Relaxed crystal structures

SrNi4Zn8 (I4/mmm), relaxed in r2SCAN:
{"group": "I4/mmm", "cell": {"a": 8.599, "c": 5.014}, "sites": [["Sr", "2a", 0, 0, 0], ["Ni", "8f", 0.25, 0.25, 0.25], ["Zn", "8i", 0.3438, 0, 0], ["Zn", "8j", 0.2668, 0.5, 0]]}

CaMg8Ni4 (I4/mmm), relaxed in r2SCAN:
{"group": "I4/mmm", "cell": {"a": 9.201, "c": 5.388}, "sites": [["Ca", "2a", 0, 0, 0], ["Mg", "8i", 0.3349, 0, 0], ["Mg", "8j", 0.2765, 0.5, 0], ["Ni", "8f", 0.25, 0.25, 0.25]]}
